Relaxed structures: Rh3La on amorphous SiO2

The learned potential PET-MAD made the oxide and the electrode by melting and quenching. DFT then relaxed the atoms toward forces of 0.1 eV/Å.

A periodic stack of oxide and electrode (La16O68Rh46Si34), relaxed in r2SCAN:
164
Lattice="10.5 0 0 0 10.5 0 0 0 26.1225" pbc="T T T"
O 4.167 2.838 0.01
O 1.838 4.109 0.024
O 3.957 8.598 0.027
Si 2.365 8.26 0.173
O 6.561 8.732 0.348
O 8.502 4.143 0.422
O 1.927 6.7 0.358
O 8.959 9.961 0.374
Si 5.158 9.563 0.523
Si 2.991 3.44 0.911
O 6.596 2.382 1.116
Si 7.947 8.982 1.155
O 1.863 9.191 1.401
Si 7.958 3.139 1.593
O 8.768 7.609 1.558
O 2.282 2.256 1.742
O 9.079 2.024 2.008
O 3.629 4.506 1.951
O 4.969 9.933 2.095
O 7.482 9.531 2.616
O 0.122 10.392 2.84
O 7.565 3.975 2.941
Si 1.629 9.724 2.917
Si 8.938 7.265 3.116
Si 9.857 1.285 3.239
Si 2.111 2.036 3.334
Si 6.008 9.729 3.323
O 2.514 0.465 3.538
Si 3.694 4.537 3.564
O 9.938 6.021 3.627
O 0.563 2.25 3.771
O 7.529 7.005 3.884
O 2.054 8.448 3.851
O 2.945 5.883 4.044
O 2.991 3.158 4.114
O 5.22 4.531 4.057
O 9.753 8.306 4.144
O 6.236 0.472 4.298
Si 6.726 4.034 4.332
O 5.383 8.582 4.253
O 8.838 1.063 4.47
Si 2.558 7.244 4.826
Si 10.236 6.96 4.971
Si 7.379 1.181 5.2
O 6.795 2.679 5.164
O 7.345 4.996 5.475
Si 7.523 6.583 5.468
O 1.167 6.889 5.679
O 3.7 7.613 5.88
Si 5.132 8.523 5.914
O 9.062 6.761 6.105
O 6.339 7.295 6.275
O 7.544 0.731 6.72
La 9.768 0.233 7.82
La 5.709 0.176 8.452
La 10.374 6.825 8.679
La 5.306 6.991 8.793
La 7.474 3.501 8.985
Rh 8.526 8.57 9.227
La 2.059 3.444 9.727
Rh 2.421 8.676 9.82
Rh 10.334 1.858 10.059
Rh 8.006 0.537 10.219
Rh 2.483 0.712 10.167
Rh 9.458 4.495 10.194
Rh 5.334 2.047 10.322
Rh 4.844 4.705 10.313
Rh 2.791 6.368 10.289
Rh 0.127 9.74 10.301
Rh 7.386 6.272 10.463
Rh 4.521 9.768 10.812
Rh 6.907 8.863 11.227
Rh 5.006 7.189 11.542
Rh 9.487 7.563 11.48
Rh 0.833 5.675 11.583
Rh 8.225 2.592 11.755
Rh 6.372 0.618 12.347
Rh 1.083 0.883 12.29
Rh 0.224 3.276 12.293
La 6.202 4.311 12.713
Rh 8.981 5.168 12.744
Rh 3.346 5.525 12.679
La 1.895 8.308 12.65
La 3.785 1.688 12.837
La 9.126 10.201 13.047
Rh 7.362 7.188 13.084
Rh 0.896 5.041 14.076
Rh 9.816 7.264 14.084
La 5.004 8.791 14.34
Rh 1.453 2.409 14.395
Rh 2.118 10.353 14.664
Rh 6.595 0.816 14.82
La 8.879 3.055 14.921
Rh 3.236 4.118 14.862
Rh 5.26 5.727 15.006
Rh 2.763 6.628 15.005
Rh 7.849 6.018 15.347
Rh 7.913 8.645 15.271
Rh 5.442 3.061 15.36
Rh 10.476 9.239 15.739
Rh 0.437 1.272 16.332
Rh 0.513 6.6 16.264
Rh 8.638 0.312 16.489
Rh 1.119 4.002 16.491
Rh 2.312 8.521 16.503
La 3.645 1.187 16.838
Rh 6.112 7.355 16.884
Rh 6.561 4.684 17.02
Rh 6.337 9.925 17.008
Rh 6.913 2.094 17.108
Rh 9.235 4.863 17.208
La 3.767 5.672 17.601
La 9.018 7.96 17.841
Rh 4.277 8.86 17.87
La 9.647 2.617 18.414
O 3.382 1.09 19.131
Si 4.828 9.397 20.052
O 7.927 1.322 20.16
O 9.918 9.935 20.214
O 3.094 3.401 20.324
O 4.779 5.454 20.296
O 5.688 0.318 20.513
Si 2.923 1.759 20.466
O 5.726 3.047 20.646
O 5.693 8.042 20.664
O 1.372 1.3 20.792
Si 6.477 1.653 20.928
Si 8.64 0.129 21.031
Si 4.447 3.996 21.002
Si 5.279 6.659 21.327
O 3.724 9.501 21.343
Si 0.443 0.129 21.357
O 7.658 9.535 21.678
O 3.75 1.503 21.879
O 9.659 0.851 22.101
O 6.494 5.965 22.232
O 7.153 1.86 22.445
O 3.998 6.809 22.352
O 1.037 9.532 22.376
Si 4.022 0.035 22.554
O 4.141 4.236 22.581
Si 6.892 9.41 23.131
O 5.528 10.313 23.176
Si 3.858 5.598 23.434
O 6.378 7.995 23.66
O 2.935 0.004 23.791
Si 6.5 6.403 23.826
Si 7.621 2.468 23.877
O 8.534 3.817 23.852
Si 1.462 9.837 23.924
O 2.398 5.623 24.118
O 8.158 9.69 24.093
O 5.115 5.803 24.475
O 0.222 0.141 24.617
O 6.229 2.71 24.664
O 7.779 6.045 24.753
O 8.512 1.547 24.877
O 1.643 8.557 24.875
Si 9.143 0.079 24.997
Si 8.834 4.844 25.095
O 10.363 5.434 25.112
Si 1.465 5.509 25.449
O 5.304 0.488 25.888
Si 5.58 2.086 25.999

A periodic stack of oxide and electrode (La16O68Rh46Si34), relaxed in r2SCAN:
164
Lattice="10.5 0 0 0 10.5 0 0 0 27.1265" pbc="T T T"
O 2.82 3.95 0.6
O 5.504 9.01 0.81
Si 6.9 8.224 0.935
O 10.251 7.961 1.16
Si 4.433 10.136 1.24
Si 0.716 6.668 1.319
O 8.061 9.271 1.332
O 10.371 5.312 1.635
O 1.843 1.758 1.941
O 3.196 9.309 1.893
O 10.243 0.027 2.049
Si 2.649 3.196 2.046
O 5.171 0.745 2.148
O 6.765 7.083 2.117
Si 9.492 9.091 2.06
O 1.7 7.154 2.532
Si 0.447 1.339 2.697
O 10.06 2.728 2.663
O 4.057 2.973 2.79
Si 0.115 4.261 2.856
O 4.237 7.039 2.852
Si 2.975 8.063 2.892
O 1.73 4.129 3.005
Si 5.728 7.421 3.306
Si 4.922 1.739 3.407
O 9.234 8.539 3.585
O 5.87 9.065 3.639
O 6.279 2.322 4.066
O 10.006 5.031 4.099
O 0.743 0.887 4.235
O 3.991 0.853 4.44
O 2.884 8.775 4.351
O 5.985 7.083 4.904
O 7.603 4.576 5.077
Si 9.099 8.412 5.197
Si 6.091 8.717 5.231
Si 3.48 10.031 5.2
Si 6.949 3.064 5.407
Si 9.081 5.17 5.402
Si 0.642 0.305 5.739
O 9.114 6.836 5.697
O 7.614 8.982 5.757
O 10.239 9.406 5.827
O 8.291 2.237 5.877
O 4.823 9.418 6.029
O 2.216 10.411 6.186
O 5.837 3.113 6.525
O 9.845 4.268 6.543
O 0.045 1.402 6.761
Si 9.337 2.665 7.13
La 7.291 7.558 8.479
La 1.027 5.31 8.662
La 5.964 2.913 8.782
Rh 5.285 6.145 8.846
La 3.611 9.396 8.893
La 10.128 0.22 9.36
Rh 9.024 2.856 9.363
Rh 7.892 5.277 9.504
Rh 3.59 4.251 9.849
Rh 1.395 2.892 10.049
Rh 9.737 7.433 10.173
Rh 5.865 10.455 10.316
Rh 3.707 1.648 10.424
Rh 1.51 8.778 10.398
Rh 3.344 6.763 10.567
Rh 10.119 4.864 10.893
Rh 5.609 7.952 11.014
Rh 7.989 9.041 11.025
Rh 7.866 1.146 11.181
Rh 5.464 5.351 11.322
Rh 1.637 0.681 11.571
Rh 7.645 3.727 11.664
Rh 10.011 2.407 11.782
Rh 7.813 6.452 11.775
Rh 1.194 6.593 11.8
Rh 3.812 9.737 11.79
Rh 9.83 10.368 12.415
La 5.34 2.219 12.575
La 2.374 4.025 12.611
Rh 9.702 7.836 12.963
Rh 1.528 8.997 13.085
La 4.221 7.251 13.554
La 6.806 9.601 13.56
Rh 6.346 5.03 13.716
Rh 8.472 1.654 13.801
La 9.411 4.678 13.835
Rh 2.856 0.514 14.017
Rh 0.606 1.687 14.033
Rh 1.347 6.692 14.307
Rh 7.635 7.212 14.322
Rh 4.933 1.281 15.265
Rh 2.461 2.926 15.37
Rh 7.136 2.962 15.39
Rh 4.81 3.903 15.388
La 10.191 9.792 15.435
Rh 2.544 8.861 15.496
Rh 3.04 5.522 15.798
Rh 9.834 7.211 15.908
Rh 7.39 0.416 16.044
Rh 0.581 4.828 15.974
Rh 5.506 6.452 15.987
Rh 5.092 9.281 16.048
Rh 7.859 5.357 16.2
Rh 7.494 8.129 16.792
La 9.738 2.699 16.965
La 3.006 1.012 17.218
Rh 3.576 7.517 17.431
Rh 5.892 2.297 17.574
Rh 9.676 5.561 18.108
La 5.997 4.704 18.178
La 1.347 6.954 18.2
O 0.803 1.359 18.34
La 6.455 9.714 18.316
Si 0.972 1.674 19.902
O 2.611 1.912 20.145
Si 9.958 4.475 20.093
O 0.196 2.988 20.392
O 0.523 0.332 20.726
O 5.069 0.845 20.666
O 8.46 4.154 20.844
O 6.071 5.611 20.78
O 0.144 8.11 20.927
Si 3.937 2.053 21.033
O 4.534 3.553 21.151
O 0.201 5.465 21.338
Si 7.551 5.264 21.535
O 8.394 6.633 21.732
Si 0.344 9.573 21.685
Si 10.033 6.841 21.827
Si 5.262 4.754 21.977
Si 4.944 0.286 22.226
O 4.289 9.318 22.417
O 3.804 1.446 22.567
O 1.646 9.457 22.648
O 9.464 9.694 22.565
O 6.692 4.534 22.769
O 6.325 0.428 23.049
O 4.206 5.456 22.954
O 10.235 7.38 23.389
Si 3.003 9.071 23.417
Si 9.328 8.674 23.848
O 2.983 7.533 23.903
O 7.864 8.051 24.136
O 0.011 1.772 24.19
Si 3.997 6.338 24.313
Si 6.446 0.516 24.679
O 5.426 7.005 24.735
O 3.233 10.01 24.7
O 7.936 1.055 25.076
O 9.773 9.681 25.069
Si 9.558 0.812 25.182
O 5.15 1.382 25.163
Si 6.631 7.994 25.181
O 6.155 9.541 25.287
O 2.466 1.866 25.449
Si 0.915 2.325 25.488
O 3.342 5.383 25.459
Si 3.666 0.797 25.575
O 1.053 3.927 25.789
O 10.373 1.463 26.488
Si 2.198 4.869 26.515
O 7.169 7.517 26.635
O 3.78 0.365 27.105
O 1.561 6.253 27.116

A periodic stack of oxide and electrode (La16O68Rh46Si34), relaxed in r2SCAN:
164
Lattice="10.5 0 0 0 10.5 0 0 0 27.4221" pbc="T T T"
O 0.623 3.304 0.124
Si 1.505 0.287 0.214
O 1.31 6.762 0.403
Si 0.256 7.996 0.461
O 1.076 9.345 0.744
O 3.715 5.778 1.042
Si 3.809 4.148 1.153
O 6.278 9.606 1.278
O 1.59 1.28 1.486
Si 1.145 2.836 1.599
O 9.704 7.905 1.679
O 5.15 3.535 1.813
O 2.478 3.673 1.972
O 6.927 1.475 2.322
Si 6.798 10.356 2.62
O 10.434 2.968 2.686
Si 6.087 2.767 2.874
Si 9.333 8.464 3.146
O 8.257 9.703 3.068
O 7.058 3.898 3.539
O 5.657 10.196 3.772
O 8.63 7.198 3.877
O 0.218 8.737 4.023
O 5.207 2.207 4.108
Si 10.268 3.383 4.25
O 10.246 5.007 4.251
O 4.226 5.208 4.453
O 3.179 0.82 4.585
Si 4.834 0.73 4.759
O 1.082 2.726 4.934
Si 9.293 6.146 4.897
O 2.21 6.986 4.941
O 8.851 2.977 5.093
Si 7.461 3.981 5.11
Si 0.991 8.009 5.295
Si 3.712 6.509 5.422
Si 2.326 1.849 5.525
O 8.043 5.411 5.607
Si 4.463 4.205 5.742
O 4.636 7.741 5.733
O 10.261 7.022 5.891
O 6.063 3.801 5.991
O 3.473 2.934 6.07
O 5.227 0.512 6.295
O 1.413 8.972 6.492
O 1.608 0.974 6.665
O 3.845 5.402 6.735
La 5.368 8.867 7.648
Si 1.833 10.136 7.731
La 9.51 1.655 7.821
Rh 10.072 4.028 8.467
La 10.079 7.268 8.483
La 4.675 2.026 8.555
Rh 3.404 5.864 8.898
Rh 3.355 10.178 9.447
Rh 1.18 1.622 9.454
Rh 7.702 4.101 9.509
Rh 0.728 9.516 9.632
Rh 5.898 5.729 9.729
Rh 8.538 9.782 9.848
Rh 7.665 1.648 9.993
Rh 1.661 4.208 10.015
Rh 6.018 10.075 10.081
Rh 4.198 7.855 10.262
Rh 1.563 6.86 10.356
Rh 7.43 7.525 10.461
Rh 4.11 4.188 10.626
Rh 9.392 5.676 10.643
Rh 9.879 3.013 10.863
Rh 5.364 1.959 11.363
Rh 9.747 8.213 11.419
Rh 10.204 0.408 11.624
La 2.418 1.613 11.776
Rh 4.452 9.98 12.182
La 7.244 3.924 12.379
La 5.508 7.136 12.646
La 2.127 8.54 12.57
La 7.601 0.01 12.741
La 0.691 5.178 12.764
Rh 4.456 3.784 13.066
Rh 8.508 6.5 13.07
Rh 9.874 2.367 13.32
Rh 9.849 8.626 13.933
Rh 5.254 1.476 14.017
Rh 0.437 0.328 14.239
Rh 2.999 0.01 14.448
Rh 9.097 4.341 14.845
Rh 4.254 5.611 14.777
Rh 7.711 2.153 14.898
Rh 7.451 8.191 14.864
Rh 5.447 9.555 14.926
La 2.477 2.884 15.042
Rh 1.693 6.242 15.093
Rh 6.947 5.659 15.165
Rh 3.477 8.012 15.347
Rh 9.595 6.718 15.572
Rh 5.537 3.587 15.756
Rh 10.145 2.192 15.923
Rh 0.995 8.763 15.9
Rh 5.984 1.108 16.486
La 8.68 10.271 16.54
Rh 0.402 4.6 16.63
Rh 1.6 0.664 16.756
Rh 3.977 10.121 16.902
Rh 3.085 4.832 16.968
La 5.487 7.207 17.004
Rh 3.78 2.222 17.313
La 7.573 3.543 17.736
La 1.434 7.02 17.888
La 1.499 2.522 18.648
O 6.742 3.645 19.956
Si 9.355 2.178 20.205
O 10.151 3.753 20.424
O 0.148 1.113 20.736
O 0.403 8.84 20.969
O 0.8 6.149 21.112
O 5.712 1.499 21.275
Si 6.775 2.776 21.282
O 8.291 2.146 21.463
Si 0.043 4.739 21.629
Si 0.201 10.318 21.718
Si 0.907 7.592 21.912
O 2.417 7.997 22.384
O 4.089 10.106 22.361
O 9.27 10.22 22.428
Si 5.334 0.625 22.584
O 1.044 3.896 22.605
O 9.315 5.256 22.588
O 6.484 3.514 22.742
O 1.469 10.395 22.756
O 6.645 10.255 23.009
Si 2.781 9.456 23.059
O 10.457 7.491 23.226
Si 8.161 10.334 23.574
O 4.916 1.687 23.757
Si 9.749 6.173 23.877
Si 5.719 3.078 24.096
Si 0.988 3.905 24.226
O 8.353 1.181 24.436
O 4.823 4.32 24.622
O 8.405 9.109 24.572
O 3.055 9.256 24.645
O 0.399 5.354 24.678
O 2.431 3.569 24.799
O 0.045 2.795 24.892
O 8.559 6.578 24.886
O 6.574 2.741 25.435
Si 3.565 4.338 25.623
Si 8.548 7.996 25.697
Si 7.718 1.697 25.832
O 3.046 5.833 25.946
Si 3.636 9.404 26.15
O 5.219 9.643 26.158
Si 10.359 2.384 26.438
O 9.956 8.095 26.488
O 0.386 0.86 26.616
O 7.329 0.422 26.733
O 8.789 2.493 26.736
O 7.337 8.213 26.746
O 2.921 0.161 26.875
O 3.805 3.588 27.044
O 3.419 8.098 27.073
Si 6.526 9.582 27.098
Si 2.864 6.621 27.35

A periodic stack of oxide and electrode (La16O68Rh46Si34), relaxed in r2SCAN:
164
Lattice="10.5 0 0 0 10.5 0 0 0 26.6091" pbc="T T T"
Si 7.535 4.802 0.102
O 6.216 5.743 0.143
O 3.557 9.551 0.145
O 0.226 3.591 0.538
Si 4.72 6.161 0.627
O 8.832 5.498 0.777
O 7.288 3.435 0.933
O 8.392 9.749 0.887
O 2.736 2.899 0.998
O 0.859 6.045 1.222
Si 10.221 4.9 1.343
O 4.664 7.542 1.492
O 4.18 5.003 1.61
Si 3.612 8.775 1.588
O 2.124 8.25 1.906
O 5.118 2.568 2.033
Si 3.796 3.505 2.047
O 9.998 8.037 2.25
Si 9.226 9.454 2.227
Si 6.631 3.032 2.339
Si 0.929 7.271 2.281
O 10.351 0.088 2.418
O 4.003 9.771 2.788
O 10.044 4.609 2.946
O 7.535 1.898 3.075
O 1.181 2.057 3.357
O 6.563 4.32 3.368
O 8.176 9.595 3.467
O 3.226 3.573 3.569
O 1.136 6.559 3.737
Si 0.372 0.732 3.796
O 7.558 7.083 3.799
Si 0.234 5.304 4.25
Si 4.482 10.017 4.311
O 4.895 1.084 4.426
Si 2.033 2.91 4.434
Si 7.297 8.602 4.362
Si 8.179 1.831 4.579
O 5.791 9.068 4.556
O 9.619 1.203 4.705
O 1.192 10.24 4.735
O 1.118 4.172 5.034
Si 6.867 4.196 4.952
O 8.26 3.372 5.107
O 9.614 5.941 5.245
Si 8.159 6.61 5.265
O 3.473 9.788 5.538
O 7.167 1.077 5.6
Si 5.624 1.655 5.749
O 2.347 1.934 5.689
O 5.711 3.312 5.667
O 7.051 5.553 5.809
O 8.002 8.165 5.854
Si 2.091 0.091 6.135
O 5.052 1.394 7.181
La 1.068 2.974 7.861
Rh 1.469 0.001 8.319
La 8.649 9.459 8.376
La 6.142 3.401 8.468
La 4.189 0.155 8.991
Rh 9.71 1.313 9.13
Rh 9.873 5.956 9.151
La 1.794 7.478 9.223
Rh 7.11 1.537 9.805
Rh 8.852 3.704 9.828
Rh 3.618 3.758 10.066
Rh 5.031 5.805 10.156
Rh 7.536 5.871 10.16
Rh 0.982 4.411 10.264
Rh 1.6 1.896 10.414
Rh 9.22 8 10.445
Rh 4.105 8.097 10.626
Rh 0.326 10.105 10.881
Rh 6.716 8.301 11.106
Rh 2.884 10.35 11.379
Rh 8.3 10.268 11.379
Rh 5.607 0.119 11.622
Rh 9.631 2.06 11.585
Rh 3.667 2.18 12.013
La 6.509 3.27 12.046
Rh 1.657 8.159 12.004
La 2.95 5.446 12.348
La 9.601 5.718 12.396
Rh 6.162 6.129 12.438
Rh 1.181 3.229 12.854
Rh 9.802 8.726 13.026
La 4.479 8.482 13.476
La 1.249 0.382 13.705
Rh 7.399 7.98 13.66
Rh 9.238 3.217 13.761
Rh 4.731 0.846 13.944
La 7.868 0.417 14.108
Rh 3.369 3.019 14.529
Rh 4.925 5.102 14.5
Rh 1.208 7.462 14.521
Rh 7.5 5.148 14.617
Rh 6.056 2.852 14.781
Rh 1.754 4.899 15.066
Rh 9.305 7.248 15.134
Rh 0.711 2.415 15.479
Rh 3.341 6.712 15.557
Rh 9.932 4.893 15.683
Rh 6.016 7.158 15.71
Rh 2.571 9.177 15.847
Rh 8.327 2.937 16.139
Rh 5.312 9.778 16.058
Rh 3.243 1.088 16.174
Rh 7.783 8.974 16.264
Rh 9.315 0.743 16.772
Rh 6.281 4.548 16.84
La 0.083 9.341 17.12
Rh 3.703 3.789 17.219
La 5.834 1.715 17.411
La 7.924 6.066 17.76
Rh 4.468 6.38 17.754
La 1.237 3.032 17.956
La 4.106 8.652 18.189
Si 4.105 4.319 19.442
O 5.383 5.691 19.62
O 1.448 2.248 20.259
O 7.804 4.302 20.297
O 2.689 4.586 20.358
O 5.178 3.626 20.698
Si 6.265 4.842 20.699
O 10.463 4.296 20.852
Si 1.534 3.62 21.033
O 9.101 1.999 21.123
O 10.408 10.009 21.058
Si 9.018 3.635 21.211
O 8.504 7.827 21.417
O 6.536 5.966 21.864
Si 9.798 0.807 21.961
Si 9.544 8.944 22.005
Si 7.468 7.112 22.504
O 1.757 3.59 22.651
O 8.523 3.923 22.725
O 8.741 10.227 22.677
O 0.011 8.151 23.04
O 6.64 8.359 23.123
O 0.175 1.368 23.222
O 2.43 5.896 23.613
O 8.359 6.414 23.652
Si 1.525 4.576 23.888
Si 8.852 4.901 23.961
O 10.45 4.886 24.158
O 3.27 8.265 24.344
O 4.916 10.224 24.293
Si 6.272 9.272 24.402
Si 0.324 8.439 24.614
Si 0.458 0.838 24.748
O 1.102 9.861 24.666
Si 2.671 6.87 24.871
O 7.384 10.179 25.071
O 7.979 4.389 25.214
O 2.103 4.098 25.321
Si 4.184 9.165 25.315
O 1.172 7.292 25.36
O 9.443 8.601 25.431
O 9.602 0.756 25.629
O 1.449 1.716 25.636
O 5.59 8.316 25.555
Si 8.705 9.955 25.93
O 3.647 6.304 26.022
Si 1.618 3.078 26.47

A periodic stack of oxide and electrode (La16O68Rh46Si34), relaxed in r2SCAN:
164
Lattice="10.5 0 0 0 10.5 0 0 0 26.671" pbc="T T T"
O 1.41 2.398 0.144
O 4.857 8.35 0.204
O 7.411 10.441 0.221
Si 0.466 3.728 0.306
O 1.022 5.205 0.605
O 1.065 10.317 0.575
O 0.555 7.75 0.874
Si 5.823 5.636 1.311
O 7.151 6.643 1.43
O 9.913 3.468 1.529
Si 4.251 7.957 1.636
Si 1.248 9.031 1.555
O 4.393 6.326 1.674
Si 7.817 0.016 1.762
O 2.788 8.604 1.84
O 9.292 0.635 2.034
O 7.809 9.037 2.43
O 6.721 0.881 2.607
O 6.382 4.781 2.636
O 5.201 8.508 2.822
Si 7.547 5.945 2.879
O 0.518 9.408 2.971
Si 9.813 3.995 3.054
O 9.057 5.437 3.099
Si 10.29 0.33 3.285
O 1.003 1.419 3.4
Si 6.682 8.517 3.477
O 0.824 4.015 3.722
O 8.927 3.018 3.986
O 7.172 7.058 4.018
Si 6.289 0.682 4.152
O 4.706 0.986 4.315
Si 1.224 2.614 4.479
O 6.596 9.653 4.634
O 9.426 0.48 4.678
O 7.126 1.705 5.118
O 2.714 2.584 5.114
Si 9.083 2.013 5.291
Si 4.051 1.756 5.568
O 0.198 2.428 5.721
O 5.086 2.878 6.099
Si 6.728 2.435 6.702
O 3.749 0.788 6.846
O 8.48 2.482 6.769
O 6.395 1.037 7.557
Rh 6.005 4.346 7.696
O 5.244 9.264 7.839
La 2.804 3.731 7.884
La 9.273 4.981 7.875
Si 4.906 0.341 8.095
La 1.407 9.558 8.322
La 4.613 7.207 8.847
La 7.799 9.524 9.126
Rh 1.046 6.815 9.317
Rh 6.998 5.404 9.689
Rh 10.427 4.177 9.912
Rh 10.357 1.406 10.029
Rh 2.253 2.678 10.003
Rh 4.828 3.896 9.963
Rh 4.566 1.263 10.124
La 7.777 2.571 10.074
Rh 9.058 6.838 10.219
Rh 2.184 0.176 10.453
Rh 2.627 5.248 10.54
Rh 10.336 9.067 10.495
Rh 4.347 9.257 10.751
Rh 6.605 7.713 10.878
Rh 6.548 10.435 11.359
Rh 8.563 4.832 11.942
Rh 0.429 6.023 11.857
La 2.419 7.837 11.933
Rh 9.059 0.459 12.127
Rh 5.947 2.358 12.159
Rh 3.6 3.483 12.252
La 5.654 5.439 12.479
La 0.64 2.583 12.618
Rh 0.927 10.074 12.786
La 8.469 8.107 12.976
Rh 5.423 8.632 13.111
La 3.914 0.585 13.269
Rh 8.236 2.765 13.532
Rh 2.29 5.188 13.676
Rh 7.041 0.497 13.834
Rh 10.161 4.871 13.997
Rh 3.711 7.154 14.553
Rh 5.932 2.906 14.787
Rh 3.376 3.123 14.822
Rh 7.7 5.051 14.849
Rh 9.832 10.442 14.763
Rh 6.276 7.186 15.033
Rh 2.265 9.633 15.013
La 0.573 7.457 15.117
Rh 1.358 1.585 15.354
Rh 4.958 5.074 15.546
Rh 9.665 2.689 15.552
Rh 4.77 9.212 15.721
Rh 7.557 9.338 15.758
Rh 6.131 0.915 16.23
Rh 3.65 0.998 16.338
Rh 8.416 7.048 16.459
Rh 9.864 4.945 16.657
Rh 8.587 0.954 16.86
La 2.239 4.524 16.937
Rh 2.872 7.62 17.002
Rh 9.737 9.201 17.089
La 7.22 3.692 17.358
La 5.62 7.331 17.819
Rh 0.431 7.181 17.994
La 1.727 10.169 17.955
Si 10.271 4.508 18.828
O 6.672 5.452 19.021
O 0.762 3.116 19.108
O 0.906 5.55 19.423
O 8.953 4.372 19.853
Si 1.576 7.121 20.058
Si 7.717 5.392 20.249
O 2.062 1.115 20.432
O 2.193 8.969 20.396
Si 1.082 2.463 20.559
O 8.328 6.855 20.591
O 2.829 6.206 20.77
O 9.243 9.275 20.797
O 10.146 1.705 20.901
O 0.424 7.256 21.257
Si 9.404 7.75 21.417
Si 1.991 10.231 21.384
Si 9.655 0.225 21.457
O 1.809 3.648 21.485
O 6.945 4.81 21.556
Si 2.839 4.941 21.819
O 4.343 4.266 21.921
O 8.233 0.58 22.123
O 0.548 10.271 22.181
O 6.35 2.459 22.549
Si 5.865 4.037 22.468
O 3.006 10.429 22.639
O 9.034 7.557 23.002
Si 7.629 1.656 23.143
O 2.506 5.691 23.256
O 8.849 2.662 23.569
O 1.936 8.389 23.821
O 5.956 4.587 23.982
Si 2.457 9.929 24.092
Si 2.726 6.994 24.194
O 4.303 7.391 24.363
O 7.341 0.812 24.497
Si 8.884 7.349 24.6
O 1.427 0.486 24.781
O 6.211 9.08 24.835
O 7.711 6.261 24.975
O 3.7 9.849 25.122
Si 9.109 2.838 25.157
O 8.681 8.874 25.183
Si 6.87 4.893 25.27
O 10.203 6.733 25.317
Si 4.76 8.642 25.3
Si 7.465 9.94 25.355
O 10.277 3.891 25.511
O 7.759 3.582 25.7
O 2.273 6.7 25.719
O 9.712 1.437 25.831
Si 0.783 1.009 26.179
Si 0.843 6.598 26.448
O 5.813 5.038 26.504
